Relaxed point defects in SrGaSbO (Pnma)

Each is one defect in a periodic cell, named by the atoms that it adds and removes. Nearby atoms may have rearranged, and its site needn't be the most stable one. Unless it was free, the lattice is the bulk crystal's, which may come from another functional.

Sb in place of one O atom (Ga16O15Sb17Sr16, charge -1), loosely relaxed in r2SCAN+rVV10:
64
Lattice="0 8.4959 -6.6437 0 -8.4959 -6.6437 -13.9755 0 0" pbc="T T T"
Sb -12.052 1.064 -12.325
Sb -8.49 1.06 -11.963
Sr -7.347 -1.635 -11.68
Sr -0.672 -1.074 -11.319
Sb -4.684 1.064 -11.017
Ga -11.362 -0.985 -10.715
Ga -11.367 3.113 -10.715
O -1.079 -3.215 -10.291
O -1.077 1.062 -10.344
O -12.887 -1.06 -9.608
O -12.891 3.185 -9.606
Ga -2.649 1.061 -9.345
Ga -2.605 -3.209 -9.224
Sb -9.347 -1.104 -8.986
Sb -9.355 3.23 -8.985
Sb -9.269 -5.313 -8.927
Sr -13.233 -3.203 -8.646
Sr -13.329 1.062 -8.613
Sr -13.234 5.328 -8.644
Sr -6.452 1.062 -8.153
Sr -6.332 -3.136 -8.034
Sr -6.333 5.26 -8.036
Sb -2.239 -5.336 -7.682
Sb -2.248 -1.034 -7.693
Sb -2.244 3.157 -7.693
Ga -9.947 -7.431 -7.402
Ga -9.711 1.063 -7.436
Ga -9.707 -3.152 -7.341
Ga -9.707 5.281 -7.342
O -5.842 -5.214 -6.968
O -5.846 -0.994 -7.037
O -5.847 3.119 -7.036
O -5.842 7.339 -6.971
O -8.11 -2.997 -6.362
O -8.147 1.062 -6.394
O -8.111 5.122 -6.363
Ga -4.267 -5.295 -5.965
Ga -4.294 -0.98 -6
Ga -4.293 3.108 -6.003
Ga -4.27 7.422 -5.965
Sb -11.735 -3.228 -5.621
Sb -11.674 1.064 -5.639
Sb -11.733 5.357 -5.62
Sr -7.612 -0.937 -5.288
Sr -7.613 3.063 -5.289
Sr -7.345 -4.736 -5.035
Sr -0.676 -5.296 -4.674
Sr -0.605 -1.068 -4.717
Sr -0.606 3.194 -4.719
Sb -4.568 -3.106 -4.368
Sb -4.57 5.233 -4.369
Sb -4.744 1.066 -4.309
Ga -11.257 -1.09 -4.067
Ga -11.256 3.217 -4.068
O -1.147 1.063 -3.733
O -1.078 -3.155 -3.646
O -12.821 -1.043 -3.033
O -12.821 3.169 -3.035
Ga -2.667 1.064 -2.652
Ga -2.604 -3.161 -2.579
Sb -9.27 -1.054 -2.285
Sr -13.324 1.063 -2.032
Sr -6.441 1.062 -1.148
Sb -2.243 -1.031 -1.038

Sb in place of one Sr atom (Ga16O16Sb17Sr15, charge +1), loosely relaxed in r2SCAN+rVV10:
64
Lattice="0 8.4959 -6.6437 0 -8.4959 -6.6437 -13.9755 0 0" pbc="T T T"
Sb -11.623 1.041 -12.198
Sr -7.745 -0.954 -11.981
Sr -0.617 -1.068 -11.336
Sb -4.688 1.041 -10.998
Ga -11.266 -1.121 -10.595
Ga -11.26 3.181 -10.604
O -1.124 -3.181 -10.317
O -1.099 1.058 -10.332
O -12.834 -1.07 -9.593
O -12.845 3.184 -9.608
Ga -2.699 -3.155 -9.319
Ga -2.644 1.061 -9.285
Sb -9.28 -5.324 -9.033
Sb -9.215 3.177 -8.914
Sb -9.208 -1.135 -8.847
Sr -13.354 -3.189 -8.586
Sr -13.321 1.063 -8.598
Sr -13.321 5.303 -8.596
Sr -6.293 -3.199 -8.103
Sr -6.348 1.029 -7.993
Sr -6.343 5.325 -7.994
Sb -2.346 -5.313 -7.727
Sb -2.3 -1.065 -7.685
Sb -2.264 3.182 -7.694
Ga -9.684 -7.295 -7.34
Ga -9.682 -3.348 -7.343
Ga -9.645 1.058 -7.314
Ga -9.642 5.301 -7.315
O -5.934 -1.151 -6.986
O -5.877 3.177 -7.031
O -5.933 7.505 -6.982
O -5.916 -5.318 -6.872
O -8.059 -7.02 -6.294
O -8.057 -3.616 -6.295
O -8.1 1.003 -6.256
O -8.097 5.353 -6.258
Ga -4.351 -1.086 -5.977
Ga -4.321 3.178 -5.999
Ga -4.349 7.446 -5.973
Ga -4.219 -5.312 -5.869
Sb -11.626 -3.176 -5.554
Sb -11.693 1.036 -5.605
Sb -11.693 5.324 -5.605
Sb -7.337 -5.319 -5.409
Sr -7.745 -1.188 -5.337
Sr -7.636 3.178 -5.33
Sr -0.609 -5.311 -4.688
Sr -0.617 -1.061 -4.691
Sr -0.663 3.184 -4.683
Sb -4.689 -3.171 -4.351
Sb -4.729 1.057 -4.405
Sb -4.733 5.302 -4.403
Ga -11.348 3.179 -4.052
Ga -11.265 -1.012 -3.951
O -1.1 -3.187 -3.688
O -1.124 1.053 -3.674
O -12.866 3.184 -2.961
O -12.833 -1.06 -2.948
Ga -2.698 1.029 -2.674
Ga -2.646 -3.189 -2.641
Sb -9.209 -1.004 -2.205
Sr -13.356 1.06 -1.943
Sr -6.295 1.056 -1.455
Sb -2.305 -1.059 -1.043

Sb in place of one Sr atom (Ga16O16Sb17Sr15, charge -1), loosely relaxed in r2SCAN+rVV10:
64
Lattice="0 8.4959 -6.6437 0 -8.4959 -6.6437 -13.9755 0 0" pbc="T T T"
Sb -11.658 1.046 -12.226
Sr -7.58 -1.122 -11.891
Sr -0.633 -1.091 -11.324
Sb -4.71 0.954 -11.003
Ga -11.271 -1.087 -10.623
Ga -11.265 3.181 -10.64
O -1.077 1.07 -10.376
O -1.1 -3.223 -10.292
O -12.847 -1.071 -9.611
O -12.852 3.181 -9.618
Ga -2.641 1.051 -9.354
Ga -2.661 -3.207 -9.267
Sb -9.24 -5.317 -8.894
Sb -9.242 -1.107 -8.886
Sb -9.295 3.175 -8.885
Sr -13.283 -3.196 -8.605
Sr -13.31 1.063 -8.626
Sr -13.312 5.299 -8.627
Sr -6.455 1.109 -8.086
Sr -6.453 5.251 -8.085
Sr -6.269 -3.125 -7.989
Sb -2.233 -1.05 -7.714
Sb -2.269 3.184 -7.736
Sb -2.47 -5.32 -7.631
Ga -9.701 1.053 -7.316
Ga -9.698 5.301 -7.316
Ga -9.586 -7.367 -7.244
Ga -9.581 -3.271 -7.233
O -5.838 -0.972 -7.036
O -5.874 3.179 -7.016
O -5.846 7.34 -7.034
O -6.122 -5.313 -6.897
O -7.964 -3.117 -6.257
O -8.143 1.073 -6.271
O -8.14 5.287 -6.271
O -7.965 -7.489 -6.248
Ga -4.274 -1.009 -6.011
Ga -4.304 3.174 -6.011
Ga -4.279 7.373 -6.011
Ga -4.539 -5.313 -5.792
Sb -7.817 -5.324 -5.558
Sb -11.662 -3.183 -5.583
Sb -11.731 1.033 -5.602
Sb -11.73 5.324 -5.604
Sr -7.631 3.179 -5.274
Sr -7.57 -1.008 -5.244
Sr -0.568 -5.313 -4.735
Sr -0.631 -1.042 -4.684
Sr -0.601 3.181 -4.698
Sb -4.707 -3.084 -4.361
Sb -4.683 1.08 -4.376
Sb -4.673 5.278 -4.384
Ga -11.273 -1.049 -3.979
Ga -11.262 3.175 -4.028
O -1.078 -3.201 -3.735
O -1.099 1.087 -3.649
O -12.845 -1.061 -2.963
O -12.822 3.176 -2.97
Ga -2.642 -3.183 -2.714
Ga -2.662 1.073 -2.628
Sb -9.247 -1.036 -2.242
Sr -13.293 1.06 -1.953
Sr -6.267 0.997 -1.346
Sb -2.246 -1.086 -1.072

Sb in place of one Sr atom (Ga16O16Sb17Sr15, charge -3), loosely relaxed in r2SCAN+rVV10:
64
Lattice="0 8.4959 -6.6437 0 -8.4959 -6.6437 -13.9755 0 0" pbc="T T T"
Sb -11.774 1.107 -12.301
Sr -7.476 -1.015 -11.84
Sr -0.675 -1.036 -11.354
Sb -4.587 0.966 -11.097
Ga -11.338 -0.99 -10.698
Ga -11.428 3.219 -10.684
O -1.085 -3.186 -10.381
Sb -7.358 2.801 -10.441
O -1.069 1.079 -10.334
O -12.891 -1.021 -9.645
O -12.978 3.189 -9.618
Ga -2.598 -3.198 -9.272
Ga -2.636 1.048 -9.324
Sb -9.324 -1.077 -9.011
Sb -9.292 -5.275 -8.914
Sb -9.561 3.243 -8.861
Sr -13.274 -3.173 -8.681
Sr -13.323 1.073 -8.603
Sr -13.369 5.302 -8.617
Sr -6.412 5.226 -8.089
Sr -6.131 1.103 -7.951
Sr -6.456 -3.264 -7.871
Sb -2.149 -5.304 -7.691
Sb -2.168 -1.038 -7.727
Sb -2.315 3.185 -7.693
Ga -9.725 -7.444 -7.382
Ga -9.649 1.022 -7.378
O -5.554 -5.348 -7.313
Ga -9.768 -3.119 -7.339
Ga -9.707 5.427 -7.313
O -5.751 -1.103 -6.989
O -5.748 7.341 -7.038
O -5.867 3.249 -6.832
O -8.177 -7.81 -6.534
O -8.245 -2.858 -6.397
O -8.077 1.062 -6.362
O -8.142 5.368 -6.293
Ga -4.305 -5.324 -5.987
Ga -4.189 -1.11 -5.968
Ga -4.187 7.357 -6.028
Ga -4.295 3.229 -5.845
Sb -11.848 -3.202 -5.663
Sb -11.689 1.047 -5.609
Sb -11.743 5.349 -5.607
Sr -7.717 3.207 -5.306
Sr -7.527 -1.035 -5.239
Sr -0.675 -5.322 -4.733
Sr -0.7 -1.075 -4.691
Sr -0.619 3.184 -4.723
Sb -4.712 -3.162 -4.392
Sb -4.669 1.035 -4.338
Sb -4.668 5.342 -4.274
Ga -11.376 -1.121 -4.06
Ga -11.27 3.196 -4.043
O -1.111 -3.22 -3.73
O -1.101 1.077 -3.714
O -12.915 -1.091 -2.989
O -12.838 3.187 -3.019
Ga -2.676 -3.198 -2.71
Ga -2.63 1.087 -2.626
Sb -9.364 -1.046 -2.381
Sr -13.286 1.064 -2.021
Sr -6.359 1.048 -1.302
Sb -2.172 -1.106 -1.114

Sb in place of one Sr atom (Ga16O16Sb17Sr15, charge -2, atomic moments summing to 0.4 μB), loosely relaxed in r2SCAN+rVV10:
64
Lattice="0 8.4959 -6.6437 0 -8.4959 -6.6437 -13.9755 0 0" pbc="T T T"
Sb -11.815 1.077 -12.308
Sr -7.504 -1.107 -11.863
Sr -0.692 -1.052 -11.345
Sb -4.647 0.988 -11.069
Ga -11.339 -1.008 -10.71
Ga -11.429 3.188 -10.719
Sb -7.285 3.153 -10.563
O -1.105 -3.2 -10.363
O -1.105 1.078 -10.342
O -12.891 -1.048 -9.659
O -12.953 3.186 -9.619
Ga -2.626 -3.216 -9.265
Ga -2.661 1.051 -9.311
Sb -9.332 -1.09 -9.004
Sb -9.295 -5.315 -8.895
Sb -9.541 3.189 -8.909
Sr -13.295 -3.19 -8.669
Sr -13.342 1.058 -8.623
Sr -13.346 5.314 -8.625
Sr -6.245 1.117 -8.007
Sr -6.278 5.244 -8.023
Sr -6.428 -3.235 -7.884
Sb -2.145 -5.319 -7.688
Sb -2.183 -1.046 -7.725
Sb -2.321 3.178 -7.682
Ga -9.654 0.988 -7.364
Ga -9.668 5.389 -7.359
Ga -9.734 -7.462 -7.322
O -5.556 -5.329 -7.316
Ga -9.733 -3.162 -7.324
O -5.768 -1.04 -7.011
O -5.767 7.386 -7.019
O -5.867 3.191 -6.839
O -8.213 -7.781 -6.398
O -8.216 -2.861 -6.387
O -8.095 1.059 -6.345
O -8.107 5.313 -6.341
Ga -4.29 -5.332 -6.011
Ga -4.211 -1.048 -5.992
Ga -4.208 7.387 -6.006
Ga -4.302 3.18 -5.835
Sb -11.821 -3.201 -5.67
Sb -11.686 1.058 -5.634
Sb -11.694 5.322 -5.627
Sr -7.699 3.186 -5.28
Sr -7.514 -1.023 -5.226
Sr -0.68 -5.314 -4.724
Sr -0.694 -1.079 -4.7
Sr -0.62 3.184 -4.729
Sb -4.664 -3.152 -4.422
Sb -4.683 1.024 -4.301
Sb -4.68 5.33 -4.295
Ga -11.343 -1.11 -4.078
Ga -11.26 3.187 -4.037
O -1.112 -3.21 -3.703
O -1.103 1.072 -3.721
O -12.891 -1.079 -3.02
O -12.835 3.184 -3.03
Ga -2.669 -3.197 -2.672
Ga -2.628 1.081 -2.629
Sb -9.345 -1.036 -2.366
Sr -13.293 1.061 -2.026
Sr -6.429 1.08 -1.257
Sb -2.183 -1.094 -1.091

Sb in place of one Ga atom (Ga15O16Sb17Sr16, charge +2), loosely relaxed in r2SCAN+rVV10:
64
Lattice="0 8.4959 -6.6437 0 -8.4959 -6.6437 -13.9755 0 0" pbc="T T T"
Sb -11.673 1.064 -12.235
Sr -7.523 -1.022 -11.918
Sr -0.705 -1.052 -11.331
Sb -4.714 1.061 -11.038
Ga -11.378 -1.059 -10.657
Ga -11.377 3.186 -10.659
O -1.131 -3.175 -10.323
O -1.186 1.064 -10.338
O -12.893 -1.029 -9.591
O -12.89 3.156 -9.59
Ga -2.684 -3.179 -9.284
Ga -2.726 1.063 -9.287
Sb -9.266 -1.306 -8.989
Sb -9.277 3.435 -8.985
Sb -9.237 -5.32 -8.943
Sr -13.366 -3.184 -8.615
Sr -13.492 1.063 -8.582
Sr -13.365 5.31 -8.617
Sr -6.291 -3.213 -7.995
Sr -6.092 1.062 -7.971
Sr -6.292 5.337 -7.995
Sb -2.264 -5.309 -7.707
Sb -2.291 -1.061 -7.69
Sb -2.291 3.187 -7.69
Sb -9.716 1.066 -7.513
Ga -9.638 -7.433 -7.306
Ga -9.674 -3.306 -7.216
Ga -9.675 5.435 -7.217
O -5.825 -5.324 -7.013
O -5.861 -1.087 -6.986
O -5.861 3.211 -6.984
O -5.825 7.448 -7.015
O -8.103 1.063 -6.396
O -8.078 -7.435 -6.307
O -8.092 -3.226 -6.258
O -8.093 5.352 -6.259
Ga -4.272 -5.311 -5.975
Ga -4.272 7.435 -5.977
Ga -4.296 -1.09 -5.947
Ga -4.296 3.213 -5.946
Sb -11.751 -3.193 -5.599
Sb -11.745 5.319 -5.601
Sb -11.729 1.064 -5.53
Sr -7.526 -5.349 -5.276
Sr -7.574 -1.107 -5.275
Sr -7.575 3.233 -5.276
Sr -0.701 -5.316 -4.686
Sr -0.705 -1.075 -4.679
Sr -0.704 3.203 -4.679
Sb -4.704 -3.203 -4.365
Sb -4.712 1.06 -4.386
Sb -4.702 5.328 -4.365
Ga -11.288 -1.128 -3.974
Ga -11.286 3.258 -3.974
O -1.131 -3.195 -3.68
O -1.122 1.065 -3.692
O -12.859 -1.041 -2.996
O -12.857 3.169 -2.996
Ga -2.678 1.064 -2.653
Ga -2.684 -3.189 -2.641
Sb -9.231 -1.047 -2.301
Sr -13.373 1.064 -1.942
Sr -6.295 1.062 -1.385
Sb -2.265 -1.059 -1.065

Sb in place of one Ga atom (Ga15O16Sb17Sr16, charge +1, atomic moments summing to 0.5 μB), loosely relaxed in r2SCAN+rVV10:
64
Lattice="0 8.4959 -6.6437 0 -8.4959 -6.6437 -13.9755 0 0" pbc="T T T"
Sb -11.653 1.064 -12.219
Sr -7.524 -1.035 -11.952
Sr -0.63 -1.042 -11.322
Sb -4.689 1.061 -11.035
Ga -11.307 -1.086 -10.658
Ga -11.305 3.213 -10.658
O -1.128 -3.147 -10.317
O -1.128 1.064 -10.307
O -12.821 -1.03 -9.577
O -12.819 3.157 -9.575
Ga -2.686 -3.172 -9.287
Ga -2.692 1.063 -9.285
Sb -9.151 -1.337 -9.073
Sb -9.149 3.463 -9.066
Sb -9.254 -5.325 -8.916
Sr -13.379 -3.149 -8.573
Sr -13.379 5.276 -8.573
Sr -13.411 1.064 -8.548
Sr -6.283 -3.191 -7.997
Sr -6.261 1.063 -8.036
Sr -6.284 5.316 -7.999
Sb -2.249 -5.3 -7.694
Sb -2.302 -1.058 -7.68
Sb -9.866 1.062 -7.657
Sb -2.3 3.183 -7.678
Ga -9.639 -7.432 -7.305
Ga -9.66 -3.272 -7.255
Ga -9.66 5.4 -7.254
O -5.809 -5.319 -7.032
O -5.895 -1.042 -6.988
O -5.896 3.168 -6.987
O -5.809 7.443 -7.034
O -8.266 1.065 -6.476
O -8.067 -7.434 -6.311
O -8.082 -3.209 -6.275
O -8.083 5.336 -6.275
Ga -4.268 -5.304 -5.973
Ga -4.33 -1.059 -5.954
Ga -4.33 3.183 -5.955
Ga -4.269 7.427 -5.974
Sb -11.724 -3.161 -5.6
Sb -11.722 5.287 -5.598
Sb -11.808 1.063 -5.423
Sr -7.525 -5.334 -5.309
Sr -7.67 -1.064 -5.322
Sr -7.668 3.193 -5.32
Sr -0.628 -5.326 -4.679
Sr -0.688 -1.077 -4.646
Sr -0.687 3.204 -4.646
Sb -4.713 -3.186 -4.374
Sb -4.73 1.063 -4.375
Sb -4.711 5.309 -4.375
Ga -11.322 -1.1 -3.928
Ga -11.323 3.227 -3.928
O -1.128 -3.222 -3.672
O -1.132 1.064 -3.666
O -12.884 -1.097 -2.918
O -12.884 3.223 -2.916
Ga -2.686 -3.197 -2.642
Ga -2.686 1.064 -2.632
Sb -9.25 -1.042 -2.273
Sr -13.348 1.063 -1.943
Sr -6.303 1.062 -1.389
Sb -2.248 -1.066 -1.049

Sr in place of one O atom (Ga16O15Sb16Sr17, charge +2), loosely relaxed in r2SCAN+rVV10:
64
Lattice="0 8.4959 -6.6437 0 -8.4959 -6.6437 -13.9755 0 0" pbc="T T T"
Sb -11.795 1.063 -12.327
Sr -7.354 -1.421 -11.898
Sr -0.767 -1.084 -11.323
Sb -4.841 1.061 -11.08
Ga -11.455 -1.12 -10.692
Sr -9.058 1.06 -10.692
Ga -11.453 3.244 -10.69
O -1.252 1.063 -10.36
O -1.129 -3.241 -10.34
O -12.964 -1.063 -9.628
O -12.962 3.187 -9.626
Ga -2.662 -3.207 -9.284
Ga -2.776 1.062 -9.301
Sb -9.192 -5.383 -8.898
Sb -9.389 -1.279 -8.891
Sb -9.388 3.399 -8.887
Sr -13.356 -3.208 -8.619
Sr -13.437 1.061 -8.624
Sr -13.356 5.332 -8.618
Sr -6.338 -3.156 -8.106
Sr -6.337 5.28 -8.103
Sr -6.163 1.063 -7.951
Sb -2.268 -5.345 -7.73
Sb -2.298 -1.063 -7.728
Sb -2.3 3.183 -7.724
Ga -9.652 1.061 -7.391
Ga -9.698 -3.359 -7.259
Ga -9.698 5.484 -7.259
Ga -9.357 -7.437 -7.13
O -5.857 -5.284 -7.069
O -5.855 7.411 -7.069
O -5.857 -1.097 -7.019
O -5.858 3.222 -7.015
O -8.07 1.062 -6.42
O -8.096 -3.09 -6.341
O -8.096 5.217 -6.341
Ga -4.281 -5.314 -6.035
Ga -4.295 -1.09 -5.999
Ga -4.296 3.212 -5.996
Ga -4.278 7.437 -6.036
Sb -11.73 -3.141 -5.598
Sb -11.646 1.063 -5.636
Sb -11.729 5.264 -5.6
Sr -7.358 -4.95 -5.256
Sr -7.617 -0.995 -5.307
Sr -7.62 3.121 -5.306
Sr -0.763 -5.287 -4.68
Sr -0.599 -1.046 -4.74
Sr -0.598 3.169 -4.74
Sb -4.649 -3.19 -4.405
Sb -4.699 1.059 -4.432
Sb -4.648 5.313 -4.407
Ga -11.253 -1.024 -3.976
Ga -11.254 3.149 -3.974
O -1.129 -3.133 -3.696
O -1.107 1.062 -3.728
O -12.827 -1.052 -2.985
O -12.828 3.176 -2.983
Ga -2.665 1.061 -2.719
Ga -2.662 -3.167 -2.639
Sb -9.19 -0.992 -2.26
Sr -13.339 1.061 -1.986
Sr -6.211 1.063 -1.449
Sb -2.262 -1.027 -1.088

Sr in place of one O atom (Ga16O15Sb16Sr17, charge +4), loosely relaxed in r2SCAN+rVV10:
64
Lattice="0 8.4959 -6.6437 0 -8.4959 -6.6437 -13.9755 0 0" pbc="T T T"
Sb -11.786 1.062 -12.333
Sr -7.282 -1.655 -11.723
Sr -0.795 -1.104 -11.314
Sb -4.878 1.061 -11.062
Sr -8.951 1.06 -10.885
Ga -11.417 -1.161 -10.717
Ga -11.416 3.283 -10.716
O -1.252 1.062 -10.387
O -1.116 -3.251 -10.305
O -12.926 -1.047 -9.673
O -12.926 3.169 -9.673
Ga -2.765 1.062 -9.31
Ga -2.638 -3.212 -9.236
Sb -9.173 -5.304 -8.871
Sb -9.354 -1.22 -8.945
Sb -9.352 3.347 -8.941
Sr -13.33 -3.208 -8.637
Sr -13.442 1.061 -8.633
Sr -13.329 5.33 -8.637
Sr -6.243 -3.17 -8.042
Sr -6.107 1.062 -7.974
Sr -6.244 5.293 -8.042
Sb -2.333 -5.357 -7.705
Sb -2.273 -1.044 -7.729
Sb -2.271 3.166 -7.727
Ga -9.638 1.063 -7.442
Ga -9.692 -3.259 -7.239
Ga -9.692 5.385 -7.239
O -5.819 -1.088 -7.014
O -5.819 3.212 -7.013
O -5.933 -5.307 -6.945
O -5.932 7.431 -6.947
O -8.052 1.063 -6.496
O -8.086 -3.013 -6.353
O -8.087 5.139 -6.353
Ga -4.307 -5.31 -5.967
Ga -4.259 -1.055 -5.999
Ga -4.259 3.177 -5.999
Ga -4.307 7.434 -5.968
Sb -11.733 -3.113 -5.606
Sb -11.599 1.064 -5.648
Sb -11.733 5.236 -5.609
Sr -7.571 -0.926 -5.317
Sr -7.571 3.052 -5.316
Sr -7.282 -4.715 -5.079
Sr -0.795 -5.269 -4.671
Sr -0.65 -1.044 -4.735
Sr -0.648 3.168 -4.735
Sb -4.581 -3.132 -4.381
Sb -4.731 1.062 -4.433
Sb -4.582 5.256 -4.385
Ga -11.292 -0.996 -3.998
Ga -11.29 3.121 -3.996
O -1.116 -3.122 -3.66
O -1.185 1.062 -3.737
O -12.836 -1.014 -2.987
O -12.835 3.137 -2.986
Ga -2.732 1.062 -2.715
Ga -2.637 -3.162 -2.589
Sb -9.173 -1.067 -2.23
Sr -13.496 1.061 -1.979
Sr -6.066 1.062 -1.396
Sb -2.331 -1.016 -1.062
Ga -9.972 1.062 -1.002

Sr in place of one O atom (Ga16O15Sb16Sr17, charge +3, atomic moments summing to 0.4 μB), loosely relaxed in r2SCAN+rVV10:
64
Lattice="0 8.4959 -6.6437 0 -8.4959 -6.6437 -13.9755 0 0" pbc="T T T"
Sb -11.795 1.063 -12.324
Sr -7.315 -1.551 -11.808
Sr -0.786 -1.097 -11.315
Sb -4.86 1.061 -11.075
Sr -9.007 1.062 -10.811
Ga -11.436 -1.139 -10.705
Ga -11.433 3.263 -10.703
O -1.256 1.063 -10.375
O -1.126 -3.246 -10.317
O -12.946 -1.053 -9.652
O -12.944 3.176 -9.652
Ga -2.652 -3.212 -9.252
Ga -2.774 1.062 -9.306
Sb -9.186 -5.319 -8.898
Sb -9.372 -1.244 -8.923
Sb -9.367 3.365 -8.919
Sr -13.341 -3.209 -8.632
Sr -13.444 1.062 -8.628
Sr -13.341 5.331 -8.632
Sr -6.287 -3.16 -8.075
Sr -6.288 5.285 -8.074
Sr -6.122 1.062 -7.961
Sb -2.293 -5.354 -7.715
Sb -2.289 -1.05 -7.725
Sb -2.289 3.171 -7.722
Ga -9.669 -7.432 -7.383
Ga -9.643 1.061 -7.415
Ga -9.694 -3.296 -7.251
Ga -9.695 5.42 -7.251
O -5.892 -5.294 -7.009
O -5.831 -1.092 -7.011
O -5.832 3.217 -7.01
O -5.893 7.42 -7.011
O -8.055 1.063 -6.463
O -8.091 -3.042 -6.347
O -8.092 5.168 -6.346
Ga -4.291 -5.318 -6.004
Ga -4.276 -1.07 -5.984
Ga -4.276 3.192 -5.984
Ga -4.291 7.442 -6.008
Sb -11.736 -3.132 -5.61
Sb -11.627 1.062 -5.643
Sb -11.736 5.255 -5.61
Sr -7.586 -0.955 -5.31
Sr -7.587 3.08 -5.31
Sr -7.318 -4.821 -5.165
Sr -0.783 -5.275 -4.673
Sr -0.627 -1.046 -4.732
Sr -0.626 3.168 -4.733
Sb -4.618 -3.168 -4.391
Sb -4.72 1.061 -4.414
Sb -4.615 5.291 -4.395
Ga -11.264 -1.02 -3.995
Ga -11.265 3.144 -3.995
O -1.126 -3.129 -3.673
O -1.141 1.061 -3.728
O -12.826 -1.038 -2.997
O -12.826 3.162 -2.997
Ga -2.695 1.061 -2.711
Ga -2.653 -3.162 -2.607
Sb -9.186 -1.052 -2.25
Sr -13.391 1.061 -1.994
Sr -6.204 1.063 -1.41
Sb -2.29 -1.02 -1.071

Sr in place of one O atom (Ga16O15Sb16Sr17, charge +1, atomic moments summing to 0.3 μB), loosely relaxed in r2SCAN+rVV10:
64
Lattice="0 8.4959 -6.6437 0 -8.4959 -6.6437 -13.9755 0 0" pbc="T T T"
Sb -11.866 1.062 -12.365
Sr -7.408 -1.381 -11.885
Sr -0.712 -1.077 -11.341
Sb -4.834 1.061 -11.066
Ga -11.402 -1.109 -10.746
Sr -9.119 1.06 -10.673
Ga -11.404 3.228 -10.745
O -1.231 1.061 -10.358
O -1.123 -3.227 -10.343
O -12.908 -1.067 -9.651
O -12.91 3.188 -9.651
Ga -2.657 -3.199 -9.287
Ga -2.758 1.061 -9.304
Sb -9.216 -5.408 -8.882
Sb -9.343 -1.272 -8.84
Sb -9.34 3.392 -8.842
Sr -13.38 1.061 -8.655
Sr -13.317 -3.205 -8.646
Sr -13.315 5.328 -8.649
Sr -6.364 -3.164 -8.088
Sr -6.364 5.289 -8.086
Sr -6.193 1.063 -7.931
Sb -2.273 -5.337 -7.726
Sb -2.297 -1.059 -7.724
Sb -2.296 3.178 -7.72
Ga -9.642 1.061 -7.363
Ga -9.703 -3.371 -7.255
Ga -9.703 5.494 -7.258
Ga -9.378 -7.445 -7.05
O -5.875 -5.295 -7.054
O -5.877 7.424 -7.056
O -5.865 -1.103 -7.007
O -5.868 3.228 -7.004
O -8.069 1.063 -6.367
O -8.105 -3.113 -6.316
O -8.107 5.238 -6.315
Ga -4.296 -5.318 -6.029
Ga -4.303 -1.09 -5.989
Ga -4.304 3.214 -5.988
Ga -4.297 7.444 -6.033
Sb -11.667 1.061 -5.653
Sb -11.757 -3.151 -5.629
Sb -11.758 5.275 -5.634
Sr -7.645 -1.013 -5.298
Sr -7.647 3.139 -5.295
Sr -7.403 -4.986 -5.239
Sr -0.716 -5.295 -4.696
Sr -0.594 -1.051 -4.744
Sr -0.595 3.175 -4.744
Sb -4.662 -3.194 -4.394
Sb -4.695 1.061 -4.421
Sb -4.665 5.321 -4.398
Ga -11.237 -1.041 -4.019
Ga -11.238 3.166 -4.02
O -1.124 -3.144 -3.698
O -1.103 1.062 -3.73
O -12.815 -1.059 -3.02
O -12.816 3.184 -3.02
Ga -2.656 1.062 -2.711
Ga -2.656 -3.174 -2.64
Sb -9.21 -0.971 -2.247
Sr -13.291 1.062 -2.021
Sr -6.275 1.064 -1.446
Sb -2.267 -1.033 -1.083

Sr in place of one O atom (Ga16O15Sb16Sr17, charge -1, atomic moments summing to 0.4 μB), loosely relaxed in r2SCAN+rVV10:
64
Lattice="0 8.4959 -6.6437 0 -8.4959 -6.6437 -13.9755 0 0" pbc="T T T"
Sr -7.436 -1.266 -11.813
Sr -0.694 -1.071 -11.374
Sb -4.779 1.06 -11.001
Ga -11.406 -1.073 -10.888
Sr -9.356 1.051 -10.658
O -1.123 1.059 -10.358
O -1.133 -3.216 -10.345
O -12.872 -1.1 -9.701
O -12.89 3.226 -9.69
Ga -2.661 -3.175 -9.28
Ga -2.669 1.064 -9.32
Sb -9.23 -5.394 -8.892
Sb -9.225 3.357 -8.771
Sr -13.295 -3.195 -8.672
Sb -9.205 -1.233 -8.743
Sr -13.251 1.059 -8.726
Sr -13.312 5.326 -8.672
Sr -6.354 -3.192 -8.016
Sr -6.368 5.312 -8.026
Sr -6.243 1.06 -7.933
Sb -2.285 -5.323 -7.734
Sb -2.257 -1.053 -7.7
Sb -2.254 3.182 -7.702
Ga -9.665 -3.343 -7.253
Ga -9.553 1.061 -7.288
Ga -9.684 5.463 -7.264
Ga -9.566 -7.43 -7.062
O -5.881 -5.344 -7.024
O -5.84 -1.104 -6.982
O -5.844 3.23 -6.986
O -5.888 7.454 -7.021
O -8.109 5.327 -6.253
O -8.092 -3.218 -6.237
O -8.013 1.07 -6.225
Ga -4.299 -5.362 -6.004
Ga -4.283 -1.085 -5.959
Ga -4.285 3.207 -5.966
Ga -4.305 7.479 -6.004
Sb -12.135 -7.415 -5.867
Sb -11.772 -3.127 -5.691
Sb -11.638 1.062 -5.652
Sb -11.792 5.247 -5.704
Sr -7.652 -1.072 -5.292
Sr -7.644 3.197 -5.282
Sr -7.425 -5.13 -5.171
Sr -0.605 -1.065 -4.76
Sr -0.606 3.195 -4.759
Sr -0.707 -5.303 -4.726
Sb -4.675 -3.217 -4.383
Sb -4.711 1.062 -4.379
Sb -4.676 5.334 -4.384
Ga -11.419 -5.295 -4.218
Ga -11.224 -1.075 -4.059
Ga -11.222 3.204 -4.063
O -1.126 1.065 -3.768
O -1.138 -3.149 -3.71
O -12.818 -1.086 -3.078
O -12.815 3.214 -3.079
Ga -2.658 1.066 -2.705
Ga -2.664 -3.196 -2.641
Sb -9.238 -0.973 -2.243
Sr -13.255 1.064 -2.137
Sr -6.406 1.057 -1.414
Sb -2.294 -1.045 -1.097
